Relaxed structures from a DFT study of As on N's site at the extrinsic stacking fault on (0001) in GaN (P63mc)

They can include metastable forms and reference structures, such as a clean host or a free molecule. Learned potentials proposed many of the starting structures, and made any amorphous part.

A guest at one site (AsGa132N131), relaxed in r2SCAN:
264
Lattice="9.551 -5.5143 0 0 11.0286 0 0 0 28.5262" pbc="T T T"
N 4.778 -2.757 1.943
N 7.962 -2.758 1.942
N 0.003 0 1.944
N 3.186 0 1.944
N 6.37 0 1.943
N 1.595 2.757 1.944
N 4.778 2.757 1.942
N 7.962 2.757 1.942
N 0.003 5.514 1.942
N 3.186 5.514 1.943
N 6.37 5.514 1.942
N 1.595 8.272 1.942
Ga 6.37 -3.676 2.579
Ga 1.595 -0.919 2.581
Ga 4.779 -0.92 2.581
Ga 7.962 -0.919 2.579
Ga 0.002 1.838 2.581
Ga 3.187 1.838 2.581
Ga 6.37 1.838 2.579
Ga 1.595 4.596 2.581
Ga 4.778 4.595 2.579
Ga 7.961 4.595 2.581
Ga 0.003 7.352 2.579
Ga 3.186 7.352 2.579
N 6.37 -3.676 4.527
N 1.594 -0.92 4.53
N 4.779 -0.92 4.53
N 7.961 -0.919 4.527
N 0.001 1.839 4.53
N 3.186 1.839 4.53
N 6.369 1.838 4.527
N 1.594 4.597 4.53
N 4.777 4.595 4.527
N 7.959 4.595 4.53
N 0.002 7.353 4.527
N 3.186 7.353 4.527
Ga 4.778 -2.759 5.165
Ga 7.959 -2.756 5.166
Ga 0.001 0 5.165
Ga 3.187 0 5.165
Ga 6.372 0.001 5.165
Ga 1.594 2.759 5.165
Ga 4.779 2.759 5.166
Ga 7.96 2.755 5.165
Ga 0 5.516 5.165
Ga 3.187 5.516 5.165
Ga 6.367 5.516 5.165
Ga 1.594 8.269 5.166
N 7.956 -2.754 7.115
N 3.188 -0.002 7.114
N 6.374 0.002 7.113
N 9.547 0.005 7.113
N 1.592 2.762 7.114
N 4.78 2.76 7.115
N 7.958 2.752 7.113
N 3.188 5.519 7.113
N 6.362 5.516 7.113
N 9.548 5.513 7.114
N 1.592 8.268 7.115
N 4.778 8.266 7.113
Ga 9.548 -3.674 7.744
Ga 4.787 -0.925 7.74
Ga 3.188 1.841 7.744
Ga 1.592 4.609 7.74
Ga 7.949 4.589 7.74
Ga 1.592 10.106 7.744
Ga 6.368 -3.678 7.76
Ga 7.962 -0.918 7.76
Ga 6.367 1.837 7.76
Ga 4.774 4.596 7.76
Ga -0.001 7.355 7.76
Ga 3.185 7.355 7.76
N 9.549 -3.675 9.692
N 4.801 -0.933 9.682
N 7.965 -0.92 9.712
N 3.185 1.84 9.692
N 6.363 1.834 9.712
N 9.548 1.845 9.712
N 1.591 4.625 9.682
N 4.769 4.594 9.712
N 7.933 4.581 9.682
N 6.371 7.348 9.712
N 3.185 7.359 9.712
N 1.591 10.108 9.692
Ga 3.212 -0.016 10.287
Ga 1.591 2.791 10.287
Ga 9.521 5.498 10.287
Ga 4.782 -2.759 10.351
Ga 7.962 -2.759 10.352
Ga 6.372 -0.004 10.351
Ga 4.771 2.755 10.352
Ga 7.952 2.755 10.351
Ga 0.001 5.521 10.351
Ga 3.182 5.521 10.351
Ga 6.362 5.51 10.351
Ga 1.591 8.276 10.352
N 3.23 -0.027 12.224
N 1.591 2.811 12.224
N 9.503 5.487 12.224
N 4.78 -2.759 12.304
N 7.96 -2.758 12.31
N 6.37 -0.004 12.304
N 4.772 2.756 12.31
N 7.953 2.756 12.305
N 0 5.519 12.304
N 3.182 5.519 12.305
N 6.363 5.51 12.304
N 1.591 8.274 12.31
Ga 1.591 0.919 12.645
Ga 7.958 0.919 12.946
Ga 4.775 6.433 12.946
Ga 6.366 -1.838 12.954
Ga 9.548 -1.835 12.951
Ga 4.778 0.919 12.951
Ga 3.185 3.679 12.951
Ga 6.366 3.676 12.954
Ga 9.548 3.673 12.951
Ga 1.591 6.433 12.954
Ga 7.954 6.434 12.951
Ga 3.184 9.187 12.951
N 6.351 -1.829 14.912
N 9.499 -1.763 14.914
As 1.591 0.919 14.904
N 4.865 0.925 14.914
N 7.958 0.919 14.9
N 9.51 3.594 14.914
N 6.382 3.685 14.912
N 3.234 3.751 14.914
N 1.591 6.415 14.912
N 4.775 6.433 14.9
N 7.868 6.439 14.914
N 3.222 9.108 14.914
Ga 4.763 -0.913 15.561
Ga 7.912 -0.882 15.563
Ga 9.541 1.779 15.563
Ga 6.422 1.859 15.563
Ga 1.591 4.581 15.561
Ga 4.82 4.632 15.563
Ga 7.97 4.602 15.561
Ga 3.192 7.294 15.563
Ga 6.311 7.373 15.563
Ga 9.308 -3.537 15.661
Ga 3.425 1.977 15.661
Ga 1.591 9.829 15.661
N 6.351 -3.665 17.522
N 4.768 -0.916 17.516
N 7.94 -0.913 17.522
N 6.382 1.85 17.522
N 1.591 4.586 17.516
N 4.793 4.602 17.522
N 7.966 4.599 17.516
N 0.002 7.332 17.522
N 3.18 7.332 17.522
N 9.499 -3.647 17.595
N 3.235 1.867 17.595
N 1.591 10.049 17.595
Ga 7.915 -2.733 18.215
Ga 0 0 18.167
Ga 3.182 0 18.167
Ga 6.356 0.012 18.167
Ga 9.544 -0.017 18.167
Ga 1.591 2.755 18.167
Ga 4.819 2.781 18.215
Ga 7.975 2.759 18.167
Ga 3.189 5.498 18.167
Ga 6.377 5.527 18.167
Ga 1.591 8.22 18.215
Ga 4.758 8.273 18.167
N 0.001 -0.001 20.121
N 3.183 -0.001 20.121
N 6.363 0.004 20.119
N 9.549 -0.008 20.119
N 1.592 2.755 20.121
N 7.967 2.757 20.119
N 3.187 5.506 20.119
N 6.372 5.519 20.119
N 4.769 8.271 20.119
N 7.943 -2.749 20.151
N 4.792 2.765 20.151
N 1.592 8.251 20.151
Ga 9.549 -3.676 20.757
Ga 4.773 -0.918 20.761
Ga 7.953 -0.912 20.771
Ga 3.187 1.839 20.757
Ga 6.378 1.838 20.771
Ga 9.548 1.827 20.771
Ga 1.592 4.59 20.761
Ga 4.782 4.602 20.771
Ga 7.963 4.596 20.76
Ga 3.188 7.342 20.771
Ga 6.358 7.353 20.771
Ga 1.592 10.105 20.757
N 4.777 -0.921 22.71
N 7.959 -0.917 22.717
N 0.001 1.837 22.708
N 3.186 1.837 22.708
N 6.372 1.836 22.717
N 1.593 4.594 22.71
N 4.778 4.597 22.717
N 7.96 4.594 22.71
N -0.001 7.348 22.717
N 3.187 7.348 22.717
N 6.365 7.351 22.717
N 1.593 10.107 22.708
Ga 7.961 -2.758 23.347
Ga 0.002 -0.001 23.346
Ga 3.184 -0.001 23.346
Ga 1.593 2.755 23.346
Ga 4.777 2.756 23.347
Ga 1.593 8.27 23.347
Ga 4.776 -2.757 23.354
Ga 6.367 -0.001 23.354
Ga 7.962 2.757 23.354
Ga 0.002 5.512 23.354
Ga 3.185 5.512 23.354
Ga 6.371 5.513 23.354
N 4.778 -2.757 25.301
N 7.962 -2.758 25.297
N 0.003 -0.001 25.295
N 3.186 -0.001 25.295
N 6.369 -0.001 25.301
N 1.594 2.756 25.295
N 4.778 2.756 25.297
N 7.962 2.757 25.301
N 0.003 5.513 25.301
N 3.186 5.513 25.301
N 6.371 5.513 25.301
N 1.594 8.27 25.297
Ga 6.37 -3.677 25.936
Ga 1.594 -0.92 25.934
Ga 4.777 -0.919 25.937
Ga 7.961 -0.921 25.936
Ga 0.003 1.837 25.934
Ga 3.186 1.837 25.934
Ga 6.37 1.838 25.936
Ga 1.594 4.593 25.937
Ga 4.778 4.594 25.936
Ga 7.963 4.595 25.937
Ga 0.003 7.351 25.936
Ga 3.186 7.351 25.936
N 6.37 -3.677 27.884
N 1.595 -0.919 27.883
N 4.778 -0.919 27.884
N 7.962 -0.92 27.884
N 0.003 1.837 27.883
N 3.186 1.837 27.883
N 6.37 1.838 27.884
N 1.595 4.594 27.884
N 4.779 4.594 27.884
N 7.963 4.595 27.884
N 0.003 7.352 27.884
N 3.186 7.352 27.884
Ga 4.778 -2.758 28.521
Ga 7.963 -2.758 28.521
Ga 0.003 0 28.522
Ga 3.186 0 28.522
Ga 6.37 -0.001 28.521
Ga 1.595 2.756 28.522
Ga 4.778 2.756 28.521
Ga 7.962 2.757 28.521
Ga 0.003 5.513 28.521
Ga 3.187 5.513 28.521
Ga 6.371 5.514 28.521
Ga 1.595 8.271 28.521

A guest at one site (AsGa132N131), relaxed in r2SCAN:
264
Lattice="9.551 -5.5143 0 0 11.0286 0 0 0 28.5262" pbc="T T T"
N 4.774 -2.757 1.933
N 7.959 -2.757 1.937
N 0 0 1.939
N 3.184 -0.001 1.937
N 6.367 0 1.934
N 1.591 2.758 1.937
N 4.776 2.757 1.933
N 7.958 2.757 1.937
N 0 5.513 1.933
N 3.183 5.514 1.934
N 6.366 5.513 1.937
N 1.592 8.271 1.937
Ga 6.365 -3.675 2.571
Ga 1.592 -0.92 2.576
Ga 4.777 -0.92 2.573
Ga 7.959 -0.917 2.574
Ga 0 1.839 2.576
Ga 3.185 1.839 2.571
Ga 6.365 1.837 2.574
Ga 1.591 4.597 2.573
Ga 4.773 4.594 2.574
Ga 7.958 4.595 2.576
Ga 0 7.35 2.571
Ga 3.185 7.351 2.573
N 6.363 -3.674 4.517
N 1.594 -0.92 4.526
N 4.78 -0.921 4.521
N 7.959 -0.914 4.521
N 0 1.841 4.526
N 3.188 1.841 4.517
N 6.363 1.836 4.521
N 1.592 4.6 4.521
N 4.771 4.593 4.521
N 7.957 4.594 4.526
N 0 7.348 4.517
N 3.188 7.35 4.521
Ga 4.775 -2.756 5.167
Ga 7.951 -2.752 5.152
Ga 0 0 5.16
Ga 3.192 0.005 5.152
Ga 6.367 0 5.167
Ga 7.959 2.748 5.152
Ga 1.6 2.763 5.152
Ga 4.777 2.758 5.167
Ga 0 5.513 5.167
Ga 3.184 5.515 5.167
Ga 6.359 5.519 5.152
Ga 1.592 8.262 5.152
N 4.774 -2.756 7.118
N 7.944 -2.746 7.096
N 0 0 7.118
N 3.201 0.009 7.096
N 6.368 0 7.117
N 7.958 2.738 7.096
N 1.608 2.768 7.096
N 4.778 2.759 7.118
N 0 5.512 7.118
N 3.184 5.515 7.117
N 6.35 5.523 7.096
N 1.593 8.253 7.096
Ga 1.625 -0.937 7.699
Ga 0 1.876 7.699
Ga 7.927 4.577 7.699
Ga 6.366 -3.675 7.758
Ga 4.779 -0.919 7.761
Ga 7.958 -0.916 7.761
Ga 3.186 1.839 7.758
Ga 6.366 1.836 7.761
Ga 1.594 4.599 7.761
Ga 4.773 4.596 7.761
Ga 0 7.351 7.758
Ga 3.186 7.35 7.761
N 1.642 -0.947 9.634
N 0 1.896 9.634
N 7.91 4.567 9.634
N 6.369 -3.676 9.714
N 4.78 -0.92 9.712
N 7.959 -0.915 9.712
N 3.183 1.838 9.714
N 6.365 1.836 9.712
N 1.593 4.6 9.712
N 4.772 4.595 9.712
N 0.001 7.354 9.714
N 3.187 7.35 9.712
Ga 0 0 10.038
Ga 4.774 -2.756 10.357
Ga 7.957 -2.754 10.356
Ga 3.188 0.002 10.356
Ga 6.368 0.001 10.352
Ga 1.595 2.76 10.356
Ga 4.778 2.759 10.357
Ga 7.959 2.754 10.356
Ga 0.001 5.513 10.357
Ga 3.184 5.515 10.352
Ga 6.364 5.516 10.356
Ga 1.593 8.268 10.356
N 4.759 -2.747 12.314
N 7.908 -2.682 12.319
As 0 0.001 12.301
N 3.274 0.008 12.319
N 6.368 0.001 12.306
N 7.921 2.676 12.319
N 1.644 2.832 12.319
N 4.793 2.767 12.314
N 0 5.496 12.314
N 3.184 5.515 12.306
N 6.277 5.523 12.319
N 1.631 8.19 12.319
Ga 3.171 -1.83 12.964
Ga 6.321 -1.801 12.967
Ga 4.831 0.941 12.967
Ga 7.951 0.861 12.967
Ga 0 3.662 12.964
Ga 3.23 3.714 12.967
Ga 6.381 3.684 12.964
Ga 1.601 6.375 12.967
Ga 4.721 6.456 12.967
Ga 7.72 -4.456 13.067
Ga 1.832 1.058 13.067
Ga 0 8.914 13.067
N 3.176 -1.833 14.919
N 6.349 -1.83 14.927
N 4.791 0.932 14.927
N 7.963 0.9 14.927
N 0 3.667 14.919
N 3.203 3.684 14.927
N 6.376 3.682 14.919
N 1.589 6.414 14.927
N 4.76 6.447 14.927
N 7.908 -4.565 15.001
N 1.644 0.949 15.001
N 0 9.131 15.001
Ga 6.324 -3.651 15.619
Ga 1.591 -0.918 15.573
Ga 4.764 -0.906 15.569
Ga 7.955 -0.935 15.569
Ga 0 1.837 15.573
Ga 6.385 1.843 15.569
Ga 3.227 1.864 15.619
Ga 1.597 4.579 15.569
Ga 4.788 4.608 15.569
Ga 7.961 4.596 15.573
Ga 0 7.303 15.619
Ga 3.167 7.357 15.569
N 1.592 -0.919 17.529
N 4.77 -0.914 17.522
N 7.958 -0.926 17.522
N 0 1.839 17.529
N 6.374 1.841 17.522
N 1.593 4.588 17.522
N 4.781 4.6 17.522
N 7.959 4.595 17.529
N 3.177 7.355 17.522
N 6.35 -3.666 17.557
N 3.202 1.849 17.556
N 0 7.332 17.556
Ga 7.958 -2.76 18.173
Ga 4.76 -2.748 18.179
Ga 0 0 18.169
Ga 3.182 0.003 18.173
Ga 6.367 0 18.163
Ga 1.593 2.754 18.173
Ga 4.791 2.766 18.179
Ga 7.962 2.757 18.173
Ga 0 5.496 18.179
Ga 3.184 5.514 18.163
Ga 6.369 5.517 18.173
Ga 1.589 8.272 18.173
N 4.769 -2.754 20.125
N 7.958 -2.758 20.121
N 0 0 20.119
N 3.183 0 20.121
N 6.367 0 20.114
N 1.592 2.756 20.121
N 4.781 2.76 20.125
N 7.96 2.757 20.121
N 0 5.507 20.125
N 3.183 5.514 20.114
N 6.367 5.515 20.121
N 1.591 8.271 20.121
Ga 6.365 -3.675 20.756
Ga 1.591 -0.919 20.758
Ga 4.775 -0.916 20.759
Ga 7.956 -0.921 20.759
Ga 0 1.837 20.758
Ga 3.186 1.839 20.755
Ga 6.37 1.837 20.759
Ga 1.594 4.593 20.759
Ga 4.776 4.598 20.759
Ga 7.959 4.595 20.758
Ga 0 7.349 20.755
Ga 3.18 7.351 20.759
N 6.366 -3.676 22.705
N 1.591 -0.92 22.706
N 4.775 -0.919 22.706
N 7.957 -0.92 22.706
N -0.001 1.837 22.706
N 3.184 1.838 22.704
N 6.367 1.837 22.706
N 1.592 4.594 22.706
N 4.775 4.596 22.706
N 7.959 4.595 22.706
N -0.001 7.351 22.704
N 3.182 7.351 22.706
Ga 7.958 -2.758 23.343
Ga 3.183 0 23.343
Ga 6.367 -0.001 23.345
Ga 1.591 2.756 23.343
Ga 4.775 2.757 23.342
Ga 7.959 2.756 23.343
Ga -0.001 5.513 23.342
Ga 3.183 5.514 23.345
Ga 6.367 5.514 23.343
Ga 1.59 8.271 23.343
Ga 4.774 8.271 23.342
Ga -0.001 11.028 23.344
N 7.958 -2.758 25.291
N 3.182 -0.001 25.291
N 6.366 -0.001 25.292
N 9.55 -0.001 25.291
N 1.591 2.756 25.291
N 4.775 2.756 25.291
N 7.959 2.757 25.291
N 3.183 5.514 25.292
N 6.367 5.514 25.291
N 9.55 5.514 25.292
N 1.591 8.271 25.291
N 4.775 8.271 25.291
Ga 9.55 -3.677 25.929
Ga 4.774 -0.92 25.928
Ga 7.958 -0.92 25.928
Ga 3.183 1.837 25.929
Ga 6.367 1.838 25.928
Ga 9.55 1.837 25.929
Ga 1.591 4.594 25.928
Ga 4.775 4.595 25.928
Ga 7.958 4.595 25.929
Ga 3.182 7.352 25.928
Ga 6.366 7.352 25.929
Ga 1.591 10.109 25.929
N 6.367 -3.677 27.877
N 1.591 -0.919 27.878
N 4.774 -0.919 27.876
N 7.958 -0.92 27.876
N -0.001 1.837 27.878
N 3.183 1.837 27.877
N 6.367 1.838 27.876
N 1.591 4.594 27.876
N 4.775 4.595 27.876
N 7.959 4.595 27.878
N -0.001 7.352 27.877
N 3.182 7.352 27.876
Ga 4.774 -2.757 28.513
Ga 7.959 -2.757 28.515
Ga -0.001 -0.001 28.516
Ga 3.183 -0.001 28.515
Ga 6.367 -0.001 28.513
Ga 1.591 2.757 28.515
Ga 4.775 2.757 28.513
Ga 7.958 2.757 28.515
Ga -0.001 5.513 28.513
Ga 3.183 5.514 28.513
Ga 6.366 5.513 28.515
Ga 1.591 8.271 28.515

A guest at one site (AsGa132N131), relaxed in r2SCAN:
264
Lattice="9.551 -5.5143 0 0 11.0286 0 0 0 28.5262" pbc="T T T"
Ga 4.776 -2.757 0.003
Ga 7.961 -2.758 0.003
Ga 0.002 0 0.001
Ga 3.184 0 0.001
Ga 6.367 0 0.001
Ga 1.593 2.756 0.001
Ga 4.775 2.756 0.001
Ga 7.959 2.756 0.003
Ga 0.002 5.513 0.003
Ga 3.184 5.512 0.001
Ga 6.367 5.513 0.003
Ga 1.592 8.272 0.003
N 0.001 -0.001 1.949
N 3.184 0 1.949
N 6.368 -0.001 1.949
N 1.593 2.756 1.949
N 4.776 2.756 1.949
N 3.184 5.513 1.949
N 4.776 -2.757 1.95
N 7.96 -2.758 1.95
N 7.959 2.756 1.95
N 0.001 5.513 1.95
N 6.367 5.513 1.95
N 1.592 8.271 1.95
Ga 6.368 -3.677 2.587
Ga 1.593 -0.919 2.587
Ga 4.776 -0.919 2.587
Ga 7.96 -0.92 2.587
Ga 0.001 1.837 2.587
Ga 3.184 1.837 2.587
Ga 6.368 1.837 2.587
Ga 1.593 4.594 2.587
Ga 4.776 4.594 2.587
Ga 7.96 4.594 2.587
Ga 0.001 7.352 2.587
Ga 3.184 7.352 2.587
N 6.368 -3.677 4.534
N 1.592 -0.92 4.535
N 4.777 -0.92 4.535
N 7.96 -0.92 4.535
N 0.001 1.837 4.535
N 3.184 1.837 4.535
N 6.368 1.837 4.535
N 1.593 4.595 4.535
N 4.776 4.595 4.535
N 7.96 4.594 4.535
N 0.001 7.352 4.534
N 3.184 7.352 4.535
Ga 4.777 -2.758 5.172
Ga 7.959 -2.758 5.172
Ga 0 -0.001 5.173
Ga 3.184 -0.001 5.172
Ga 6.369 -0.001 5.173
Ga 1.592 2.757 5.172
Ga 4.776 2.757 5.172
Ga 7.961 2.756 5.172
Ga 0.001 5.514 5.172
Ga 3.184 5.514 5.173
Ga 6.368 5.514 5.172
Ga 1.592 8.271 5.172
N 4.778 -2.758 7.12
N 7.959 -2.759 7.12
N 3.184 -0.002 7.12
N 6.37 -0.002 7.121
N 1.592 2.757 7.12
N 4.777 2.757 7.12
N 7.961 2.755 7.12
N 0.001 5.516 7.12
N 3.184 5.516 7.121
N 6.367 5.516 7.12
N 9.549 5.512 7.121
N 1.591 8.271 7.12
Ga 6.368 -3.677 7.764
Ga 9.55 -3.677 7.757
Ga 4.778 -0.921 7.757
Ga 7.964 -0.922 7.757
Ga 3.184 1.838 7.755
Ga 6.37 1.837 7.757
Ga 1.592 4.597 7.757
Ga 4.777 4.597 7.757
Ga 7.956 4.592 7.757
Ga 0.001 7.352 7.764
Ga 3.184 7.357 7.757
Ga 1.591 10.108 7.757
N 6.368 -3.677 9.715
N 9.549 -3.68 9.704
N 4.78 -0.92 9.704
N 7.971 -0.926 9.704
N 3.184 1.838 9.703
N 6.37 1.834 9.704
N 1.594 4.598 9.704
N 4.775 4.598 9.704
N 7.949 4.588 9.704
N 0.001 7.352 9.715
N 3.184 7.365 9.704
N 1.589 10.109 9.704
Ga 3.184 -0.004 10.333
Ga 6.38 -0.008 10.329
Ga 1.59 2.758 10.333
Ga 4.779 2.758 10.333
Ga 3.184 5.528 10.329
Ga 9.54 5.507 10.329
Ga 4.777 -2.754 10.352
Ga 7.963 -2.76 10.352
Ga 7.957 2.754 10.352
Ga 0.005 5.513 10.352
Ga 6.364 5.513 10.352
Ga 1.592 8.275 10.352
N 4.778 -2.75 12.306
N 7.965 -2.763 12.306
N 3.184 -0.003 12.283
N 6.395 -0.016 12.272
N 1.591 2.758 12.283
N 4.778 2.758 12.283
N 7.954 2.751 12.306
N 0.008 5.512 12.306
N 3.184 5.544 12.272
N 6.361 5.512 12.306
N 9.525 5.498 12.272
N 1.591 8.278 12.306
Ga 3.184 -1.834 12.949
Ga 6.376 -1.841 12.947
Ga 1.562 0.901 12.879
Ga 4.807 0.901 12.879
Ga 7.965 0.913 12.947
Ga 0.005 3.673 12.949
Ga 3.184 3.711 12.879
Ga 6.364 3.673 12.949
Ga 9.544 3.674 12.947
Ga 1.595 6.44 12.947
Ga 4.774 6.44 12.947
Ga 7.954 6.427 12.947
N 1.544 0.891 14.815
N 4.824 0.891 14.815
N 3.184 3.731 14.815
N 3.184 -1.835 14.908
N 6.374 -1.84 14.9
N 7.964 0.913 14.9
N 0.004 3.674 14.908
N 6.365 3.674 14.908
N 9.545 3.675 14.9
N 1.595 6.439 14.9
N 4.774 6.439 14.9
N 7.956 6.428 14.9
Ga 3.184 1.837 15.225
Ga 6.368 -3.677 15.54
Ga 9.548 -3.678 15.546
Ga 4.779 -0.922 15.546
Ga 6.372 1.836 15.546
Ga 1.592 4.599 15.546
Ga 4.777 4.599 15.546
Ga 0.001 7.352 15.54
Ga 1.589 10.106 15.546
Ga 7.961 -0.92 15.554
Ga 7.959 4.594 15.554
Ga 3.184 7.353 15.554
N 6.368 -3.677 17.493
N 9.461 -3.673 17.509
N 4.818 -1 17.509
N 7.945 -0.911 17.513
As 3.184 1.838 17.479
N 6.458 1.841 17.509
N 7.974 4.603 17.513
N 1.544 4.671 17.509
N 4.824 4.671 17.509
N 3.184 7.335 17.513
N 0.001 7.352 17.493
N 1.55 10.029 17.509
Ga 7.905 -2.741 18.16
Ga 3.184 -0.278 18.249
Ga 0.012 0.006 18.166
Ga 6.356 0.006 18.166
Ga 9.51 0.039 18.16
Ga 8.015 2.773 18.16
Ga 1.352 2.895 18.249
Ga 5.017 2.895 18.249
Ga 3.184 5.5 18.166
Ga 6.41 5.553 18.16
Ga 1.579 8.215 18.16
Ga 4.789 8.215 18.16
N 7.948 -2.753 20.117
N 0.005 0.002 20.122
N 6.363 0.002 20.122
N 9.542 0.007 20.117
N 7.971 2.761 20.117
N 3.184 5.508 20.122
N 6.378 5.521 20.117
N 1.59 8.258 20.117
N 4.778 8.258 20.117
N 3.184 -0.057 20.18
N 1.543 2.785 20.18
N 4.825 2.785 20.18
Ga 3.184 1.837 20.711
Ga 6.368 -3.677 20.77
Ga 9.526 -3.682 20.788
Ga 4.793 -0.939 20.788
Ga 7.957 -0.918 20.761
Ga 6.393 1.832 20.788
Ga 1.584 4.619 20.788
Ga 4.784 4.619 20.788
Ga 7.963 4.596 20.761
Ga 3.184 7.349 20.761
Ga 0.001 7.352 20.77
Ga 1.575 10.09 20.788
N 6.368 -3.677 22.718
N 9.542 -3.682 22.73
N 4.785 -0.925 22.73
N 7.961 -0.921 22.713
N 3.184 1.837 22.683
N 6.378 1.832 22.73
N 1.592 4.605 22.73
N 4.777 4.605 22.73
N 7.958 4.594 22.713
N 0.001 7.352 22.718
N 3.184 7.354 22.713
N 1.583 10.103 22.73
Ga 3.184 0.003 23.341
Ga 1.595 2.755 23.341
Ga 4.773 2.755 23.341
Ga 7.956 -2.755 23.362
Ga 6.373 -0.004 23.365
Ga 9.548 0.001 23.362
Ga 7.963 2.759 23.362
Ga 3.184 5.52 23.365
Ga 6.372 5.515 23.362
Ga 9.546 5.51 23.365
Ga 1.593 8.266 23.362
Ga 4.776 8.266 23.362
N 7.958 -2.756 25.308
N 3.184 0.001 25.295
N 6.369 -0.002 25.31
N 9.549 0 25.308
N 1.594 2.756 25.295
N 4.775 2.756 25.295
N 7.961 2.758 25.308
N 3.184 5.515 25.31
N 6.37 5.514 25.308
N 1.593 8.268 25.308
N 4.775 8.268 25.308
N -0.001 11.027 25.31
Ga 6.368 -3.677 25.947
Ga 1.595 -0.919 25.94
Ga 4.774 -0.919 25.94
Ga 7.96 -0.92 25.948
Ga 0.002 1.839 25.94
Ga 3.184 1.837 25.936
Ga 6.366 1.839 25.94
Ga 1.592 4.592 25.94
Ga 4.777 4.592 25.94
Ga 7.96 4.595 25.948
Ga 0.001 7.352 25.947
Ga 3.184 7.351 25.948
N 6.368 -3.677 27.893
N 1.593 -0.92 27.889
N 4.775 -0.92 27.889
N 7.96 -0.92 27.894
N 0.001 1.838 27.889
N 3.184 1.837 27.886
N 6.367 1.838 27.889
N 1.592 4.594 27.889
N 4.776 4.594 27.889
N 7.96 4.594 27.894
N 0.001 7.352 27.893
N 3.184 7.352 27.894
